Relaxed point defects in LaNd3Ga4O12 (Pm)

Each is one defect in a periodic cell, named by the atoms that it adds and removes. Nearby atoms may have rearranged, and its site needn't be the most stable one. Unless it was free, the lattice is the bulk crystal's, which may come from another functional.

Sn in place of one Ga atom (Ga39La10Nd30O120Sn, charge +1), loosely relaxed in r2SCAN:
200
Lattice="10.9221 -7.7407 -5.5103 10.9221 7.7407 -5.5103 5.4426 -7.7407 11.0176" pbc="T T T"
Ga 21.786 -1.954 -8.494
Nd 19.02 0.002 -8.259
O 14.786 -2.261 -7.301
O 20.239 -2.27 -7.299
O 14.79 2.261 -7.296
O 17.513 -1.642 -6.917
O 17.52 1.628 -6.916
Nd 21.748 -3.869 -5.973
Nd 16.285 -3.831 -6.022
O 13.997 -0.003 -5.815
O 19.452 -0.004 -5.828
Ga 13.584 -5.785 -5.737
Ga 13.604 -1.941 -5.722
Ga 19.06 -1.944 -5.725
Ga 13.605 1.944 -5.722
O 13.15 -3.861 -5.624
O 18.619 -3.875 -5.614
O 24.081 -3.866 -5.618
O 13.162 3.869 -5.636
La 16.378 0.003 -5.545
O 20.633 -5.461 -4.556
O 15.158 -5.404 -4.586
O 20.631 -2.275 -4.551
O 9.71 -5.469 -4.546
O 9.704 -2.271 -4.541
O 15.172 -2.286 -4.54
O 9.706 2.283 -4.546
O 15.161 2.277 -4.547
O 9.703 5.459 -4.546
O 17.959 -6.171 -4.143
O 12.463 -6.107 -4.124
O 12.458 -1.626 -4.121
O 17.915 -1.612 -4.128
O 12.454 1.623 -4.13
Nd 8.2 -3.873 -3.187
Nd 13.588 -3.808 -3.196
Nd 19.199 -3.838 -3.208
Nd 8.197 3.871 -3.205
Nd 13.656 3.864 -3.201
O 15.821 -7.771 -3.076
O 10.459 -7.744 -3.038
Ga 10.871 -5.797 -2.978
Sn 16.335 -5.799 -2.979
Ga 21.799 -5.798 -2.981
Ga 10.864 -1.931 -2.976
Ga 16.338 -1.921 -2.971
O 10.444 0.005 -3.035
O 15.891 0.004 -3.037
Ga 10.878 1.946 -2.983
Ga 16.331 1.941 -2.982
O 5.852 -3.875 -2.883
O 11.28 -3.866 -2.877
O 22.205 -3.864 -2.876
O 5.851 3.876 -2.902
O 11.31 3.871 -2.881
O 16.843 -3.835 -2.823
Nd 8.098 0 -2.763
Nd 13.463 -7.773 -2.731
Nd 13.545 0.013 -2.742
Nd 19 0.009 -2.736
O 9.319 -5.481 -1.787
O 20.233 -5.484 -1.789
O 14.743 -5.415 -1.766
O 3.877 -2.261 -1.778
O 9.325 -2.267 -1.78
O 14.792 -2.273 -1.774
O 20.245 -2.253 -1.778
O 3.86 2.277 -1.789
O 9.322 2.275 -1.795
O 14.778 2.266 -1.785
O 12.047 -9.374 -1.4
O 17.525 -6.17 -1.368
O 12.048 -6.11 -1.397
O 22.969 -6.101 -1.405
O 6.611 -1.647 -1.422
O 12.062 -1.638 -1.414
O 17.512 -1.607 -1.394
O 6.593 1.635 -1.402
O 12.052 1.638 -1.403
Nd 5.363 -3.885 -0.454
Nd 10.803 -3.871 -0.446
Nd 21.738 -3.868 -0.445
Nd 16.281 -3.81 -0.359
O 13.993 -7.735 -0.317
O 19.463 -7.749 -0.306
O 24.902 -7.741 -0.317
O 3.071 0.009 -0.316
O 8.545 -0.001 -0.329
O 13.982 0.002 -0.31
Ga 13.599 -9.688 -0.208
Ga 19.051 -9.69 -0.208
Ga 8.139 -5.799 -0.214
Ga 13.58 -5.794 -0.186
Ga 19.077 -5.803 -0.197
Ga 24.513 -5.793 -0.213
Ga 2.681 -1.949 -0.212
Ga 8.145 -1.945 -0.215
Ga 13.59 -1.944 -0.209
Ga 19.053 -1.94 -0.211
Ga 8.157 1.944 -0.235
Ga 13.595 1.95 -0.21
O 7.707 -3.871 -0.115
O 13.145 -3.868 -0.097
O 18.62 -3.877 -0.109
La 5.442 -0.056 -0.127
La 16.364 -7.787 0.028
La 10.899 -7.741 -0.024
La 21.842 -7.74 -0.037
La 10.922 0 -0.039
La 16.362 0.016 -0.034
O 15.161 -10.014 0.966
O 20.612 -10.021 0.956
O 9.699 -5.467 0.964
O 15.157 -5.461 0.965
O 20.622 -5.46 0.963
O 4.24 -2.294 0.955
O 9.691 -2.269 0.972
O 15.14 -2.256 0.982
O 15.155 2.282 0.964
O 12.451 -9.355 1.382
O 17.901 -9.361 1.385
O 23.364 -9.356 1.373
O 6.988 -6.121 1.378
O 12.445 -6.126 1.389
O 17.906 -6.128 1.381
O 23.367 -6.123 1.378
O 1.521 -1.633 1.373
O 6.974 -1.611 1.369
O 12.442 -1.618 1.376
O 17.891 -1.625 1.373
O 12.45 1.627 1.383
Nd 13.638 -11.611 2.319
Nd 19.099 -11.609 2.308
Nd 8.187 -3.882 2.315
Nd 13.636 -3.867 2.334
Nd 19.109 -3.871 2.326
Ga 10.881 -9.669 2.535
Ga 16.326 -9.692 2.547
Ga 21.784 -9.673 2.508
O 10.429 -7.739 2.476
O 15.887 -7.743 2.491
O 21.348 -7.741 2.468
Ga 10.866 -5.8 2.534
Ga 16.328 -5.797 2.535
Ga 21.791 -5.801 2.527
Ga 5.404 -1.963 2.522
Ga 10.879 -1.952 2.527
Ga 16.326 -1.933 2.543
O 10.458 -0.003 2.476
O 15.889 0.005 2.48
O 16.758 -11.61 2.637
O 5.844 -3.875 2.63
O 11.294 -3.874 2.632
O 16.757 -3.867 2.605
Nd 13.537 -7.739 2.78
Nd 19.002 -7.739 2.77
Nd 8.143 -0.065 2.774
Nd 13.538 0.003 2.761
O 14.768 -13.208 3.724
O 14.77 -10.01 3.728
O 9.313 -5.474 3.726
O 14.774 -5.471 3.724
O 3.852 -2.275 3.723
O 9.307 -2.257 3.716
O 14.779 -2.27 3.73
O 17.497 -13.85 4.104
O 12.052 -9.367 4.106
O 17.504 -9.367 4.109
O 6.588 -6.106 4.105
O 12.048 -6.111 4.107
O 17.505 -6.105 4.104
O 6.583 -1.623 4.099
O 12.051 -1.638 4.1
O 17.511 -1.628 4.102
Nd 16.249 -11.61 5.057
Nd 5.346 -3.875 5.054
Nd 10.805 -3.873 5.061
Nd 16.265 -3.873 5.053
O 8.528 -7.737 5.215
O 13.986 -7.738 5.209
Ga 13.59 -9.685 5.3
Ga 8.128 -5.794 5.299
Ga 13.59 -5.793 5.298
Ga 13.591 -1.947 5.294
O 13.154 -11.609 5.4
O 7.69 -3.867 5.393
O 13.147 -3.871 5.387
La 10.902 -7.736 5.477
La 16.363 -7.734 5.471
La 16.349 0.001 5.462
O 9.686 -10.019 6.476
O 9.689 -5.465 6.472
O 12.432 -9.357 6.882
O 6.977 -6.114 6.891
O 12.436 -6.12 6.889
Ga 10.864 -9.695 8.025
O 10.426 -7.742 8.007
Ga 5.398 -5.793 8.041
Ga 10.86 -5.794 8.033
Nd 8.068 -7.739 8.26

Sn in place of one Ga atom (Ga15La4Nd12O48Sn, charge +1), loosely relaxed in HSE06:
80
Lattice="-10.9147 0 0.0012 -5.45 7.7407 -5.5085 -5.45 -7.7407 -5.5085" pbc="T T T"
O -20.286 -1.613 -9.634
O -14.836 -1.581 -9.631
O -14.773 1.54 -9.631
O -20.255 1.615 -9.61
O -16.957 -0.024 -8.601
O -11.378 -0.003 -8.561
Ga -16.413 -1.956 -8.499
Ga -10.947 -1.951 -8.5
Sn -16.405 1.942 -8.489
Ga -10.945 1.944 -8.49
Nd -13.678 -0.067 -8.22
Nd -8.367 -0.032 -8.223
O -17.978 -2.308 -7.312
O -12.519 -2.289 -7.323
O -12.522 2.276 -7.316
O -17.999 2.358 -7.295
O -15.246 -1.604 -6.909
O -9.793 -1.632 -6.897
O -15.229 1.543 -6.874
O -9.786 1.612 -6.893
Nd -16.477 -3.872 -6.01
Nd -11.012 -3.835 -6.046
Nd -11.016 3.852 -5.978
O -7.814 0.003 -5.866
Nd -16.469 3.925 -5.903
O -13.254 -0.016 -5.842
Ga -13.701 -5.776 -5.73
Ga -8.223 -5.79 -5.742
Ga -13.686 -1.952 -5.721
Ga -8.233 -1.952 -5.723
Ga -13.677 1.933 -5.715
Ga -8.24 1.947 -5.707
Ga -13.69 5.791 -5.722
Ga -8.231 5.791 -5.724
O -14.175 -3.857 -5.592
O -8.708 -3.877 -5.578
O -14.157 3.855 -5.6
O -8.711 3.872 -5.583
La -10.902 -0.004 -5.494
La -5.459 -0.038 -5.47
O -12.111 -5.377 -4.599
O -6.646 -5.439 -4.576
O -12.102 -2.315 -4.556
O -6.642 -2.29 -4.571
O -12.109 2.289 -4.566
O -6.654 2.299 -4.57
O -12.117 5.42 -4.574
O -6.678 5.46 -4.55
O -14.819 -1.599 -4.102
O -9.354 -1.586 -4.108
O -14.822 1.576 -4.11
O -9.363 1.595 -4.104
Nd -13.703 -3.811 -3.214
Nd -8.084 -3.84 -3.226
Nd -13.623 3.865 -3.235
Nd -8.194 3.864 -3.219
Ga -10.943 -1.939 -2.972
Ga -5.497 -1.943 -2.972
O -11.419 0.002 -3.04
O -5.973 -0.003 -3.015
Ga -10.955 1.946 -2.982
Ga -5.498 1.946 -2.984
O -5.077 -3.869 -2.85
O -10.498 3.868 -2.864
O -5.032 3.872 -2.898
O -10.406 -3.846 -2.798
Nd -8.309 0.005 -2.705
Nd -2.813 0.008 -2.725
O -12.497 -2.309 -1.792
O -7.048 -2.277 -1.786
O -12.524 2.297 -1.812
O -7.066 2.314 -1.806
O -9.784 -1.591 -1.381
O -4.306 -1.632 -1.414
O -9.794 1.628 -1.39
O -4.338 1.618 -1.389
O -2.361 -0.002 -0.359
O -7.825 0.015 -0.336
La -5.472 -0.057 -0.092
La -10.922 0.02 -0.024

Sn in place of one Ga atom (Ga15La4Nd12O48Sn, atomic moments summing to 1 μB), relaxed in HSE06:
80
Lattice="-10.9147 0 0.0012 -5.45 7.7407 -5.5085 -5.45 -7.7407 -5.5085" pbc="T T T"
O -14.653 1.536 -9.652
O -20.279 -1.607 -9.627
O -14.822 -1.573 -9.628
O -20.262 1.61 -9.611
O -17 -0.137 -8.603
O -11.398 -0.006 -8.566
Ga -16.425 -1.976 -8.506
Ga -10.95 -1.946 -8.506
Sn -16.407 1.944 -8.505
Ga -10.946 1.946 -8.493
Nd -13.693 -0.054 -8.196
Nd -8.369 -0.021 -8.217
O -17.993 -2.352 -7.298
O -12.52 -2.291 -7.331
O -12.519 2.284 -7.321
O -18.08 2.387 -7.259
O -15.242 -1.596 -6.909
O -9.794 -1.628 -6.908
O -9.819 1.613 -6.884
O -15.185 1.537 -6.818
Nd -11.015 -3.838 -6.053
Nd -16.494 -3.86 -6.018
Nd -11.024 3.85 -5.996
O -7.816 -0.001 -5.869
Nd -16.482 3.913 -5.934
Ga -13.717 -5.771 -5.756
O -13.239 -0.028 -5.814
Ga -8.208 -5.797 -5.75
Ga -8.236 -1.954 -5.727
Ga -13.691 -1.95 -5.725
Ga -13.672 1.936 -5.7
Ga -8.255 1.959 -5.707
Ga -13.691 5.79 -5.728
Ga -8.237 5.793 -5.728
O -8.718 -3.873 -5.583
O -14.209 -3.839 -5.633
O -14.175 3.865 -5.596
La -10.898 -0.012 -5.502
La -5.466 -0.03 -5.481
O -8.74 3.889 -5.548
O -12.186 -5.333 -4.682
O -6.603 -5.43 -4.596
O -12.107 -2.318 -4.566
O -6.648 -2.297 -4.568
O -12.109 2.292 -4.569
O -6.643 2.299 -4.577
O -12.125 5.379 -4.593
O -6.667 5.454 -4.562
O -14.825 -1.602 -4.102
O -9.356 -1.559 -4.125
O -14.812 1.589 -4.078
O -9.365 1.594 -4.106
Nd -13.683 -3.823 -3.252
Nd -8.096 -3.861 -3.243
Nd -13.634 3.861 -3.239
Nd -8.194 3.874 -3.223
Ga -10.943 -1.926 -2.97
Ga -5.503 -1.943 -2.974
O -11.427 0.002 -3.049
O -5.976 -0.007 -3.035
Ga -10.959 1.946 -2.985
Ga -5.503 1.944 -2.986
O -5.057 -3.863 -2.855
O -10.496 3.866 -2.868
O -5.037 3.876 -2.894
O -10.381 -3.771 -2.785
Nd -8.296 0.007 -2.708
Nd -2.825 -0.002 -2.731
O -7.088 2.306 -1.856
O -12.521 -2.316 -1.804
O -7.065 -2.289 -1.808
O -12.533 2.293 -1.821
O -9.78 -1.552 -1.376
O -4.33 -1.627 -1.405
O -9.799 1.621 -1.401
O -4.358 1.623 -1.38
O -2.343 -0.019 -0.404
O -7.812 0.009 -0.345
La -5.467 -0.043 -0.062
La -10.925 0.022 -0.015

Sn in place of one Ga atom (Ga15La4Nd12O48Sn, charge -1), loosely relaxed in HSE06:
80
Lattice="-10.9147 0 0.0012 -5.45 7.7407 -5.5085 -5.45 -7.7407 -5.5085" pbc="T T T"
O -20.296 -1.64 -9.614
O -14.849 -1.554 -9.628
O -20.26 1.583 -9.584
O -14.117 1.681 -9.435
Sn -16.321 1.877 -8.689
Ga -16.453 -1.99 -8.492
Ga -10.965 -1.97 -8.487
O -17.119 -0.247 -8.47
O -11.384 -0.013 -8.527
Ga -10.936 1.962 -8.503
Nd -13.68 -0.087 -8.163
Nd -8.4 -0.036 -8.192
O -18.046 -2.413 -7.275
O -12.538 -2.307 -7.317
O -17.996 2.34 -7.291
O -12.45 2.312 -7.26
O -15.27 -1.577 -6.899
O -9.822 -1.643 -6.881
O -9.789 1.636 -6.877
O -15.222 1.583 -6.802
Nd -11.021 -3.857 -6.011
Nd -16.529 -3.815 -6.039
Nd -16.502 3.865 -6
Nd -11.012 3.851 -5.978
Ga -13.788 -5.731 -5.761
O -13.259 -0.013 -5.799
O -7.847 -0.01 -5.837
Ga -8.153 -5.806 -5.703
O -14.3 -3.793 -5.676
Ga -8.26 -1.973 -5.706
Ga -13.725 -1.947 -5.707
Ga -13.685 1.939 -5.704
Ga -8.235 1.961 -5.729
Ga -13.714 5.777 -5.726
Ga -8.232 5.809 -5.719
O -14.191 3.859 -5.612
O -8.709 3.889 -5.566
La -11.007 7.661 -5.552
La -16.349 -7.719 -5.495
O -8.718 -3.879 -5.542
La -10.908 0.007 -5.502
La -5.499 0 -5.519
O -6.394 -5.431 -4.691
O -12.397 -5.163 -4.683
O -12.127 -2.293 -4.566
O -12.127 2.298 -4.556
O -6.651 2.288 -4.574
O -12.147 5.368 -4.588
O -6.665 -2.277 -4.545
O -6.674 5.436 -4.547
O -14.842 -1.574 -4.094
O -9.385 -1.547 -4.123
O -9.378 1.609 -4.111
O -14.815 1.611 -4.039
Nd -8.092 -3.874 -3.211
Nd -13.673 -3.843 -3.238
Nd -13.662 3.848 -3.246
Nd -8.19 3.859 -3.224
O -11.442 0.004 -3.057
Ga -10.953 -1.928 -2.971
Ga -5.499 -1.933 -2.967
O -5.981 0.007 -3.019
Ga -10.98 1.944 -2.985
Ga -5.51 1.934 -2.952
O -10.501 3.869 -2.896
O -5.051 3.855 -2.851
O -10.394 -3.775 -2.798
O -5.054 -3.845 -2.826
Nd -8.31 0.013 -2.714
Nd -2.834 0.004 -2.707
O -7.11 2.293 -1.857
O -12.517 -2.326 -1.801
O -7.045 -2.257 -1.767
O -12.566 2.283 -1.835
O -9.78 -1.555 -1.387
O -4.317 -1.603 -1.392
O -9.809 1.613 -1.426
O -4.375 1.615 -1.279
O -2.306 -0.027 -0.399
O -7.872 0.015 -0.332
